Relaxed structures from a DFT study of Si on Mo's site at the 1/2⟨111⟩ screw dislocation in Mo (Im-3m)

They can include metastable forms and reference structures, such as a clean host or a free molecule. Learned potentials proposed many of the starting structures, and made any amorphous part.

The defect in the dipole's cell (Mo692Si), relaxed in PBEsol with the first 510 atoms held:
693
Lattice="26.8772 -24.396 1.3538 26.8772 24.396 -1.3538 0 0 8.1315" pbc="T T T"
Mo 27.551 21.079 -1.038
Mo 37.763 12.198 -0.619
Mo 14.741 12.197 -0.55
Mo 18.612 9.994 -0.378
Mo 18.611 14.401 -0.379
Mo 33.944 14.419 -0.445
Mo 18.619 5.584 -0.28
Mo 22.465 7.778 -0.258
Mo 30.125 7.75 -0.296
Mo 26.304 9.98 -0.275
Mo 22.466 12.197 -0.3
Mo 30.128 12.197 -0.337
Mo 26.304 14.414 -0.275
Mo 22.464 16.616 -0.258
Mo 30.125 16.645 -0.294
Mo 26.291 5.543 -0.197
Mo 26.291 18.851 -0.195
Mo 30.104 21.093 -0.162
Mo 18.591 1.157 -0.052
Mo 9.552 3.385 -0.087
Mo 22.445 3.35 -0.132
Mo 26.25 1.105 -0.048
Mo 26.25 23.29 -0.046
Mo 9.573 7.785 0.066
Mo 18.54 -3.298 0.217
Mo 14.756 -1.093 0.219
Mo 13.46 5.582 0.335
Mo 13.452 9.99 0.295
Mo 36.489 14.414 0.348
Mo 4.481 -1.073 0.375
Mo 50.574 -1.123 0.409
Mo 14.707 -5.544 0.492
Mo 8.275 1.167 0.533
Mo 17.328 7.789 0.514
Mo 17.321 12.197 0.467
Mo 32.672 12.197 0.495
Mo 32.671 16.646 0.538
Mo 37.745 -9.991 0.606
Mo 4.43 3.369 0.609
Mo 21.183 9.991 0.593
Mo 28.854 9.975 0.601
Mo 25.027 12.197 0.622
Mo 21.183 14.403 0.593
Mo 28.854 14.42 0.602
Mo 10.887 -7.77 0.749
Mo 13.476 1.164 0.683
Mo 17.332 3.379 0.684
Mo 28.844 5.531 0.683
Mo 21.181 5.573 0.682
Mo 25.023 7.767 0.661
Mo 25.022 16.627 0.661
Mo 21.18 18.821 0.681
Mo 28.843 18.864 0.685
Mo 10.882 -3.336 0.824
Mo 24.998 3.333 0.777
Mo 8.274 5.585 0.841
Mo 24.997 21.062 0.779
Mo 24.946 -1.106 0.948
Mo 21.143 1.14 0.86
Mo 7.066 -5.528 0.996
Mo 28.752 -3.35 1.032
Mo 17.288 -1.068 1.019
Mo 24.905 -18.852 1.096
Mo 24.905 -5.544 1.097
Mo 21.092 -3.304 1.065
Mo 12.16 3.405 1.129
Mo 12.16 7.783 1.13
Mo 32.578 -18.811 1.182
Mo 21.071 -16.646 1.194
Mo 28.732 -16.617 1.158
Mo 24.893 -14.415 1.175
Mo 21.069 -12.198 1.237
Mo 28.731 -12.198 1.2
Mo 24.893 -9.98 1.175
Mo 21.071 -7.75 1.196
Mo 28.732 -7.779 1.159
Mo 49.321 -3.351 1.222
Mo 7.031 -1.067 1.238
Mo 32.585 -14.402 1.279
Mo 17.252 -9.977 1.346
Mo 32.585 -9.994 1.279
Mo 17.254 -5.528 1.26
Mo 16.033 9.992 1.327
Mo 35.216 12.198 1.302
Mo 16.033 14.403 1.326
Mo 35.217 16.638 1.335
Mo 36.455 -12.198 1.45
Mo 13.438 -3.337 1.432
Mo 3.176 1.141 1.397
Mo 16.046 5.584 1.418
Mo 31.4 9.973 1.448
Mo 31.4 14.422 1.449
Mo 13.434 -12.198 1.52
Mo 13.433 -7.771 1.506
Mo 19.9 7.787 1.502
Mo 23.747 9.985 1.53
Mo 19.897 12.197 1.456
Mo 27.58 12.197 1.513
Mo 23.747 14.409 1.53
Mo 19.899 16.607 1.502
Mo 31.394 18.871 1.538
Mo 40.328 -9.991 1.648
Mo 10.846 1.166 1.581
Mo 6.988 3.379 1.576
Mo 19.891 3.368 1.649
Mo 23.737 5.558 1.61
Mo 27.576 7.757 1.552
Mo 27.576 16.637 1.553
Mo 23.736 18.836 1.611
Mo 16.045 1.166 1.726
Mo 27.551 3.316 1.671
Mo 27.551 21.079 1.672
Mo 27.5 -23.273 1.845
Mo 9.613 -5.544 1.763
Mo 27.5 -1.123 1.845
Mo 23.697 1.122 1.766
Mo 23.645 -21.079 1.938
Mo 23.645 -3.317 1.94
Mo 19.838 -1.074 1.882
Mo 10.861 5.582 1.923
Mo 27.46 -18.837 2
Mo 27.46 -5.559 2.001
Mo 5.78 -3.297 2.04
Mo 9.564 -1.092 2.039
Mo 23.621 -16.638 2.058
Mo 31.297 -16.608 2.109
Mo 27.449 -14.409 2.081
Mo 23.616 -12.198 2.098
Mo 27.449 -9.986 2.081
Mo 23.62 -7.758 2.059
Mo 31.297 -7.788 2.109
Mo 19.802 -5.525 2.075
Mo 15.989 -3.308 2.129
Mo 37.763 12.198 2.091
Mo 19.796 -14.423 2.162
Mo 31.3 -12.198 2.155
Mo 19.796 -9.974 2.163
Mo 1.927 -1.089 2.201
Mo 14.747 7.785 2.193
Mo 14.741 12.197 2.161
Mo 35.164 -14.403 2.285
Mo 15.981 -12.198 2.309
Mo 35.163 -9.993 2.284
Mo 15.98 -7.759 2.277
Mo 51.823 1.105 2.303
Mo 5.729 1.157 2.31
Mo 14.768 3.384 2.347
Mo 18.612 9.994 2.332
Mo 18.611 14.401 2.332
Mo 33.944 14.419 2.266
Mo 18.619 5.584 2.431
Mo 30.125 7.75 2.415
Mo 26.304 9.98 2.436
Mo 22.466 12.197 2.411
Mo 30.128 12.197 2.373
Mo 26.304 14.414 2.436
Mo 30.125 16.645 2.417
Mo 39.037 -12.198 2.483
Mo 12.16 -9.986 2.483
Mo 12.16 -5.555 2.483
Mo 12.159 -1.109 2.486
Mo 26.291 5.543 2.514
Mo 22.465 7.778 2.452
Mo 22.464 16.616 2.452
Mo 26.291 18.851 2.515
Mo 30.104 21.093 2.549
Mo 9.552 3.385 2.624
Mo 22.445 3.35 2.579
Mo 26.25 1.105 2.663
Mo 18.591 1.157 2.659
Mo 26.25 23.29 2.665
Mo 26.199 -21.062 2.832
Mo 8.331 -3.307 2.838
Mo 26.198 -3.333 2.834
Mo 22.392 -1.089 2.766
Mo 9.573 7.785 2.777
Mo 22.353 -18.865 2.926
Mo 30.016 -18.822 2.929
Mo 26.174 -16.628 2.949
Mo 26.174 -7.768 2.95
Mo 30.016 -5.574 2.929
Mo 22.352 -5.531 2.928
Mo 18.54 -3.298 2.928
Mo 14.756 -1.093 2.93
Mo 22.342 -14.42 3.009
Mo 30.013 -14.404 3.018
Mo 26.17 -12.198 2.989
Mo 22.342 -9.975 3.01
Mo 30.013 -9.992 3.018
Mo 13.46 5.582 3.046
Mo 13.452 9.99 3.005
Mo 33.869 -16.606 3.099
Mo 18.525 -12.198 3.116
Mo 33.875 -12.198 3.144
Mo 18.525 -7.75 3.074
Mo 4.481 -1.073 3.086
Mo 50.574 -1.123 3.12
Mo 36.489 14.414 3.059
Mo 14.707 -5.544 3.203
Mo 8.275 1.167 3.243
Mo 17.328 7.789 3.224
Mo 17.321 12.197 3.178
Mo 32.672 12.197 3.205
Mo 32.671 16.646 3.249
Mo 37.745 -14.406 3.317
Mo 14.708 -9.982 3.263
Mo 37.745 -9.991 3.316
Mo 4.43 3.369 3.32
Mo 21.183 9.991 3.303
Mo 28.854 9.975 3.312
Mo 25.027 12.197 3.332
Mo 21.183 14.403 3.303
Mo 28.854 14.42 3.313
Mo 13.476 1.164 3.394
Mo 17.332 3.379 3.394
Mo 28.844 5.531 3.393
Mo 21.181 5.573 3.393
Mo 25.023 7.767 3.371
Mo 25.022 16.627 3.372
Mo 21.18 18.821 3.392
Mo 28.844 18.864 3.396
Mo 10.887 -7.77 3.459
Mo 10.882 -3.336 3.535
Mo 24.998 3.333 3.488
Mo 24.997 21.062 3.489
Mo 21.143 1.14 3.571
Mo 8.274 5.585 3.552
Mo 28.753 -21.045 3.743
Mo 7.066 -5.528 3.707
Mo 28.752 -3.35 3.743
Mo 17.288 -1.068 3.73
Mo 24.946 -1.106 3.658
Mo 24.905 -18.852 3.806
Mo 24.905 -5.544 3.808
Mo 21.092 -3.304 3.775
Mo 12.16 3.405 3.839
Mo 12.16 7.783 3.84
Mo 32.578 -18.811 3.893
Mo 21.071 -16.646 3.905
Mo 28.732 -16.617 3.869
Mo 24.893 -14.415 3.885
Mo 21.069 -12.198 3.948
Mo 28.731 -12.198 3.911
Mo 24.893 -9.98 3.886
Mo 21.071 -7.75 3.906
Mo 28.732 -7.779 3.869
Mo 49.321 -3.351 3.932
Mo 7.031 -1.067 3.949
Mo 32.585 -14.402 3.989
Mo 32.585 -9.994 3.989
Mo 17.254 -5.528 3.97
Mo 16.033 9.992 4.037
Mo 35.216 12.198 4.013
Mo 16.033 14.403 4.036
Mo 35.217 16.638 4.045
Mo 17.253 -9.977 4.056
Mo 13.438 -3.337 4.143
Mo 3.176 1.141 4.108
Mo 16.046 5.584 4.129
Mo 13.434 -12.198 4.23
Mo 36.455 -12.198 4.161
Mo 13.433 -7.771 4.217
Mo 19.9 7.787 4.213
Mo 23.747 9.985 4.24
Mo 31.4 9.973 4.158
Mo 19.897 12.197 4.166
Mo 27.58 12.197 4.223
Mo 23.747 14.409 4.24
Mo 31.4 14.422 4.159
Mo 19.899 16.607 4.212
Mo 31.394 18.871 4.248
Mo 10.846 1.166 4.292
Mo 6.988 3.379 4.286
Mo 23.737 5.558 4.321
Mo 27.576 7.757 4.262
Mo 27.576 16.637 4.264
Mo 23.736 18.836 4.321
Mo 40.328 -9.991 4.359
Mo 16.045 1.166 4.437
Mo 27.551 3.316 4.381
Mo 19.891 3.368 4.359
Mo 27.551 21.079 4.383
Mo 9.613 -5.544 4.473
Mo 23.697 1.122 4.476
Mo 27.5 -23.273 4.556
Mo 23.645 -21.079 4.649
Mo 19.838 -1.074 4.593
Mo 27.5 -1.123 4.556
Mo 10.861 5.582 4.634
Mo 27.46 -18.837 4.71
Mo 27.46 -5.559 4.711
Mo 23.645 -3.317 4.651
Mo 9.564 -1.092 4.749
Mo 23.621 -16.638 4.768
Mo 31.297 -16.608 4.82
Mo 27.449 -14.409 4.792
Mo 23.616 -12.198 4.809
Mo 27.449 -9.986 4.792
Mo 23.62 -7.758 4.77
Mo 31.297 -7.788 4.819
Mo 19.802 -5.525 4.785
Mo 5.78 -3.298 4.751
Mo 15.989 -3.308 4.839
Mo 37.763 12.198 4.802
Mo 19.796 -14.423 4.873
Mo 31.3 -12.198 4.865
Mo 19.796 -9.974 4.874
Mo 1.927 -1.089 4.911
Mo 14.747 7.785 4.903
Mo 14.741 12.197 4.871
Mo 35.164 -14.403 4.996
Mo 15.981 -12.198 5.019
Mo 35.163 -9.993 4.995
Mo 15.98 -7.759 4.987
Mo 51.823 1.105 5.013
Mo 5.729 1.157 5.021
Mo 18.612 9.994 5.043
Mo 18.611 14.401 5.042
Mo 33.944 14.419 4.976
Mo 14.768 3.384 5.058
Mo 18.619 5.584 5.141
Mo 30.125 7.75 5.125
Mo 26.304 9.98 5.146
Mo 22.466 12.197 5.121
Mo 30.128 12.197 5.084
Mo 26.304 14.414 5.146
Mo 30.125 16.645 5.127
Mo 39.037 -12.198 5.193
Mo 12.16 -9.986 5.193
Mo 12.16 -5.555 5.193
Mo 12.159 -1.109 5.196
Mo 26.291 5.543 5.224
Mo 22.465 7.778 5.163
Mo 22.464 16.616 5.163
Mo 26.291 18.851 5.226
Mo 9.552 3.385 5.334
Mo 22.445 3.35 5.289
Mo 30.104 21.093 5.259
Mo 26.25 1.105 5.373
Mo 18.591 1.157 5.369
Mo 26.25 23.29 5.375
Mo 26.199 -21.062 5.543
Mo 8.331 -3.307 5.549
Mo 26.198 -3.333 5.544
Mo 22.392 -1.089 5.476
Mo 9.573 7.785 5.487
Mo 22.353 -18.865 5.636
Mo 30.016 -18.822 5.64
Mo 30.016 -5.574 5.639
Mo 22.352 -5.531 5.639
Mo 18.54 -3.298 5.638
Mo 14.756 -1.093 5.64
Mo 26.174 -16.628 5.66
Mo 22.342 -14.42 5.719
Mo 30.013 -14.404 5.729
Mo 26.17 -12.198 5.7
Mo 22.342 -9.975 5.72
Mo 30.013 -9.992 5.729
Mo 26.174 -7.768 5.661
Mo 13.452 9.99 5.716
Mo 33.869 -16.606 5.809
Mo 18.525 -12.198 5.827
Mo 18.525 -7.75 5.785
Mo 4.481 -1.073 5.796
Mo 50.574 -1.123 5.83
Mo 13.46 5.582 5.756
Mo 36.489 14.414 5.769
Mo 33.875 -12.198 5.854
Mo 14.707 -5.544 5.913
Mo 17.328 7.789 5.935
Mo 17.321 12.197 5.888
Mo 32.672 12.197 5.916
Mo 37.745 -14.406 6.027
Mo 14.708 -9.982 5.973
Mo 37.745 -9.991 6.027
Mo 8.275 1.167 5.954
Mo 4.43 3.369 6.03
Mo 21.183 9.991 6.014
Mo 28.854 9.975 6.022
Mo 25.027 12.197 6.043
Mo 21.183 14.403 6.014
Mo 28.854 14.42 6.024
Mo 32.671 16.646 5.96
Mo 13.476 1.164 6.105
Mo 17.332 3.379 6.105
Mo 28.844 5.531 6.104
Mo 21.181 5.573 6.103
Mo 25.023 7.767 6.082
Mo 25.022 16.627 6.083
Mo 21.18 18.821 6.103
Mo 28.844 18.864 6.107
Mo 10.887 -7.77 6.17
Mo 10.882 -3.336 6.245
Mo 24.998 3.333 6.198
Mo 24.997 21.062 6.2
Mo 21.143 1.14 6.281
Mo 8.274 5.585 6.262
Mo 7.066 -5.528 6.417
Mo 17.288 -1.068 6.44
Mo 24.946 -1.106 6.369
Mo 28.753 -21.045 6.454
Mo 24.905 -18.852 6.517
Mo 24.905 -5.544 6.518
Mo 28.752 -3.35 6.453
Mo 21.092 -3.304 6.486
Mo 32.578 -18.811 6.603
Mo 21.071 -16.646 6.615
Mo 28.732 -16.617 6.579
Mo 24.893 -14.415 6.596
Mo 28.731 -12.198 6.621
Mo 24.893 -9.98 6.596
Mo 21.071 -7.75 6.617
Mo 28.732 -7.779 6.58
Mo 49.321 -3.351 6.643
Mo 12.16 3.405 6.55
Mo 12.16 7.783 6.551
Mo 32.585 -14.402 6.7
Mo 21.069 -12.198 6.658
Mo 32.585 -9.994 6.7
Mo 17.254 -5.528 6.681
Mo 7.031 -1.067 6.659
Mo 16.033 9.992 6.748
Mo 35.216 12.198 6.724
Mo 16.033 14.403 6.747
Mo 17.253 -9.977 6.767
Mo 3.176 1.141 6.819
Mo 16.046 5.584 6.839
Mo 35.217 16.638 6.756
Mo 13.434 -12.198 6.941
Mo 36.455 -12.198 6.871
Mo 13.433 -7.771 6.927
Mo 13.438 -3.337 6.854
Mo 19.9 7.787 6.924
Mo 31.4 9.973 6.869
Mo 19.897 12.197 6.877
Mo 27.58 12.197 6.934
Mo 31.4 14.422 6.87
Mo 19.899 16.607 6.923
Mo 10.846 1.166 7.003
Mo 6.988 3.379 6.997
Mo 23.737 5.558 7.032
Mo 27.576 7.757 6.973
Mo 23.747 9.985 6.951
Mo 23.747 14.409 6.951
Mo 27.576 16.637 6.974
Mo 23.736 18.836 7.032
Mo 31.394 18.871 6.959
Mo 40.328 -9.991 7.069
Mo 16.045 1.166 7.148
Mo 27.551 3.316 7.092
Mo 19.891 3.368 7.07
Mo 9.613 -5.544 7.184
Mo 23.697 1.122 7.187
Mo 27.5 -23.273 7.266
Mo 19.838 -1.074 7.304
Mo 27.5 -1.123 7.266
Mo 10.861 5.582 7.345
Mo 23.645 -21.079 7.359
Mo 27.46 -18.837 7.421
Mo 27.46 -5.559 7.421
Mo 23.645 -3.317 7.361
Mo 23.621 -16.638 7.479
Mo 31.297 -16.608 7.53
Mo 27.449 -14.409 7.502
Mo 23.616 -12.198 7.519
Mo 27.449 -9.986 7.502
Mo 23.62 -7.758 7.48
Mo 31.297 -7.788 7.529
Mo 19.802 -5.525 7.496
Mo 5.78 -3.297 7.462
Mo 15.989 -3.308 7.55
Mo 9.564 -1.092 7.46
Mo 19.796 -14.423 7.583
Mo 31.3 -12.198 7.575
Mo 19.796 -9.974 7.584
Mo 1.927 -1.089 7.622
Mo 14.747 7.785 7.614
Mo 35.164 -14.403 7.705
Mo 15.981 -12.198 7.729
Mo 35.163 -9.993 7.705
Mo 15.98 -7.759 7.698
Mo 51.823 1.105 7.724
Mo 5.729 1.157 7.732
Mo 14.768 3.384 7.769
Mo 39.037 -12.198 7.903
Mo 12.16 -9.986 7.904
Mo 12.16 -5.555 7.904
Mo 12.159 -1.109 7.907
Mo 22.392 -1.089 8.187
Mo 26.199 -21.062 8.253
Mo 22.353 -18.865 8.346
Mo 30.016 -5.574 8.349
Mo 22.352 -5.531 8.349
Mo 8.33 -3.307 8.26
Mo 26.198 -3.333 8.254
Mo 30.016 -18.822 8.35
Mo 26.174 -16.628 8.37
Mo 22.342 -14.42 8.429
Mo 30.013 -14.404 8.439
Mo 26.17 -12.198 8.41
Mo 22.342 -9.975 8.43
Mo 30.013 -9.992 8.439
Mo 26.174 -7.768 8.371
Mo 33.869 -16.606 8.519
Mo 18.525 -12.198 8.537
Mo 18.525 -7.75 8.495
Mo 33.875 -12.198 8.564
Mo 37.745 -14.406 8.737
Mo 14.708 -9.982 8.684
Mo 28.753 -21.045 9.164
Mo 33.946 9.974 -0.442
Mo 30.104 3.303 -0.16
Mo 44.129 5.523 -0.106
Mo 40.319 3.302 0.064
Mo 40.309 7.762 0.15
Mo 33.867 -3.376 0.224
Mo 37.758 -1.092 0.228
Mo 46.767 -3.369 0.287
Mo 42.923 -1.165 0.351
Mo 36.495 5.531 0.419
Mo 36.491 9.978 0.351
Mo 46.715 1.072 0.518
Mo 32.674 7.748 0.541
Mo 37.739 -5.573 0.568
Mo 36.477 1.099 0.731
Mo 32.654 3.294 0.694
Mo 42.878 3.304 0.746
Mo 46.678 5.523 0.714
Mo 41.621 -7.782 0.832
Mo 28.803 1.088 0.848
Mo 42.852 7.75 0.916
Mo 41.638 -3.366 0.987
Mo 32.608 -1.157 0.961
Mo 45.493 -5.584 1.069
Si 39.033 1.169 1.138
Mo 39.036 5.551 1.129
Mo 39.037 9.982 1.129
Mo 32.58 -5.583 1.183
Mo 17.252 -14.421 1.343
Mo 36.436 -3.366 1.264
Mo 45.466 -1.158 1.291
Mo 35.221 7.751 1.341
Mo 36.453 -7.782 1.421
Mo 49.271 1.088 1.406
Mo 41.598 1.098 1.517
Mo 35.196 3.305 1.507
Mo 31.396 5.523 1.541
Mo 45.419 3.293 1.56
Mo 40.334 -5.574 1.684
Mo 31.359 1.073 1.735
Mo 41.578 5.53 1.838
Mo 44.202 -7.788 1.863
Mo 35.15 -1.164 1.9
Mo 41.584 9.978 1.907
Mo 31.307 -3.369 1.966
Mo 44.206 -3.376 2.027
Mo 40.314 -1.092 2.021
Mo 37.765 7.762 2.108
Mo 35.155 -5.579 2.199
Mo 48.021 -1.143 2.209
Mo 37.752 3.303 2.195
Mo 33.945 9.976 2.268
Mo 44.16 1.067 2.351
Mo 47.969 3.303 2.414
Mo 33.944 5.524 2.362
Mo 39.037 -7.778 2.482
Mo 39.041 -3.388 2.487
Mo 33.9 1.064 2.607
Mo 30.104 3.303 2.551
Mo 44.128 5.524 2.604
Mo 42.918 -5.58 2.764
Mo 30.054 -1.141 2.754
Mo 40.297 3.301 2.758
Mo 33.867 -3.378 2.931
Mo 37.704 -1.145 2.929
Mo 40.309 7.761 2.86
Mo 46.765 -3.369 2.998
Mo 18.523 -16.649 3.069
Mo 33.871 -7.788 3.1
Mo 42.908 -1.159 3.053
Mo 36.488 5.536 3.132
Mo 36.49 9.979 3.062
Mo 46.72 1.071 3.228
Mo 37.739 -5.571 3.274
Mo 32.674 7.748 3.251
Mo 32.653 3.296 3.406
Mo 46.679 5.523 3.424
Mo 41.622 -7.783 3.542
Mo 36.404 1.078 3.46
Mo 42.865 3.301 3.46
Mo 28.803 1.088 3.558
Mo 42.853 7.751 3.628
Mo 41.635 -3.369 3.679
Mo 32.603 -1.157 3.673
Mo 45.493 -5.583 3.779
Mo 39.03 5.539 3.839
Mo 39.037 9.981 3.84
Mo 32.581 -5.584 3.894
Mo 39.006 1.106 3.854
Mo 36.436 -3.371 3.978
Mo 45.466 -1.157 3.995
Mo 17.251 -14.423 4.052
Mo 36.451 -7.782 4.131
Mo 49.27 1.087 4.116
Mo 35.219 7.755 4.053
Mo 41.632 1.08 4.242
Mo 35.204 3.303 4.215
Mo 45.413 3.292 4.267
Mo 31.395 5.524 4.252
Mo 40.336 -5.577 4.396
Mo 31.357 1.072 4.448
Mo 41.574 5.524 4.54
Mo 44.203 -7.788 4.574
Mo 35.143 -1.177 4.62
Mo 41.583 9.979 4.616
Mo 31.31 -3.367 4.677
Mo 44.202 -3.378 4.736
Mo 40.349 -1.164 4.732
Mo 37.764 7.759 4.817
Mo 35.155 -5.581 4.909
Mo 48.023 -1.143 4.921
Mo 37.754 3.322 4.909
Mo 33.946 9.974 4.978
Mo 44.168 1.062 5.06
Mo 47.97 3.303 5.125
Mo 33.947 5.524 5.073
Mo 39.037 -7.78 5.192
Mo 39.037 -3.403 5.193
Mo 33.906 1.063 5.324
Mo 30.103 3.304 5.261
Mo 44.126 5.523 5.314
Mo 42.918 -5.581 5.474
Mo 30.052 -1.142 5.464
Mo 40.32 3.321 5.481
Mo 33.871 -3.378 5.647
Mo 37.724 -1.162 5.648
Mo 40.31 7.758 5.572
Mo 46.764 -3.368 5.707
Mo 18.524 -16.648 5.778
Mo 33.871 -7.788 5.81
Mo 42.931 -1.178 5.762
Mo 36.499 5.525 5.848
Mo 36.491 9.98 5.773
Mo 46.717 1.071 5.937
Mo 37.737 -5.577 5.988
Mo 32.673 7.748 5.963
Mo 36.442 1.082 6.14
Mo 32.66 3.293 6.118
Mo 46.679 5.524 6.134
Mo 42.87 3.302 6.17
Mo 41.623 -7.783 6.253
Mo 28.804 1.087 6.27
Mo 42.855 7.754 6.336
Mo 41.638 -3.372 6.404
Mo 32.608 -1.156 6.388
Mo 45.493 -5.584 6.49
Mo 39.065 1.106 6.548
Mo 39.038 9.981 6.549
Mo 32.581 -5.583 6.604
Mo 39.043 5.54 6.55
Mo 36.438 -3.368 6.702
Mo 45.471 -1.158 6.711
Mo 17.251 -14.422 6.763
Mo 36.452 -7.782 6.842
Mo 49.271 1.088 6.828
Mo 35.221 7.752 6.761
Mo 41.669 1.076 6.923
Mo 35.208 3.302 6.926
Mo 45.42 3.295 6.978
Mo 31.395 5.523 6.962
Mo 40.335 -5.571 7.11
Mo 31.355 1.072 7.157
Mo 44.202 -7.789 7.284
Mo 35.166 -1.159 7.33
Mo 41.585 5.536 7.257
Mo 41.584 9.978 7.328
Mo 31.308 -3.368 7.387
Mo 40.368 -1.149 7.448
Mo 44.207 -3.379 7.452
Mo 37.765 7.762 7.529
Mo 35.155 -5.579 7.619
Mo 48.021 -1.142 7.631
Mo 37.776 3.303 7.63
Mo 44.174 1.063 7.777
Mo 47.97 3.303 7.835
Mo 33.946 5.524 7.783
Mo 39.037 -7.779 7.902
Mo 39.034 -3.389 7.898
Mo 33.914 1.067 8.033
Mo 42.918 -5.579 8.184
Mo 30.053 -1.142 8.176
Mo 18.522 -16.648 8.489
Mo 33.871 -7.787 8.521
